Relaxed surfaces of W2Se13Bi3Al3 (P312)

Miller indices refer to the conventional cell with roughly a = 6.7 Å, c = 26.5 Å. A slab's termination, or an adsorbate's site, needn't be the most stable one. Unless it was free, the lattice is the bulk crystal's, which may come from another functional.

A (0001) slab (6 Al, 6 Bi, 26 Se and 4 W atoms), relaxed in r2SCAN+rVV10:
42
Lattice="6.7826 0 0 -3.3913 5.8739 0 0 0 38.7276" pbc="T T F"
Se 1.129 1.96 7.37
Se -2.259 3.916 7.37
Se 1.129 5.872 7.37
Al 0 0 8.398
Al 3.391 1.958 8.398
Al 0 3.916 8.404
Se 0 0 10.684
Se 3.391 1.958 10.683
Se 0 3.916 10.693
Bi 2.26 0.001 12.646
Bi 5.652 1.957 12.646
Bi 2.262 3.916 12.646
Se 1.125 1.967 14.315
Se -2.25 3.916 14.315
Se 1.126 5.865 14.315
Se 1.699 0.974 17.733
Se 5.089 0.985 17.733
Se 0 3.916 17.723
Se 3.385 3.915 17.733
W 0 0 19.364
W -1.692 2.939 19.364
W 1.692 2.939 19.364
W 0 5.87 19.364
Se 1.693 0.985 20.995
Se 5.083 0.974 20.995
Se 0 3.916 21.004
Se 3.397 3.915 20.995
Se -1.125 1.967 24.412
Se 2.25 3.916 24.412
Se -1.126 5.865 24.412
Bi 4.522 0.001 26.081
Bi 1.131 1.957 26.081
Bi 4.521 3.916 26.081
Se 0 0 28.044
Se 3.391 1.958 28.044
Se 0 3.916 28.034
Al 0 0 30.329
Al 3.391 1.958 30.329
Al 0 3.916 30.323
Se -1.129 1.96 31.358
Se 2.259 3.916 31.358
Se -1.129 5.872 31.358
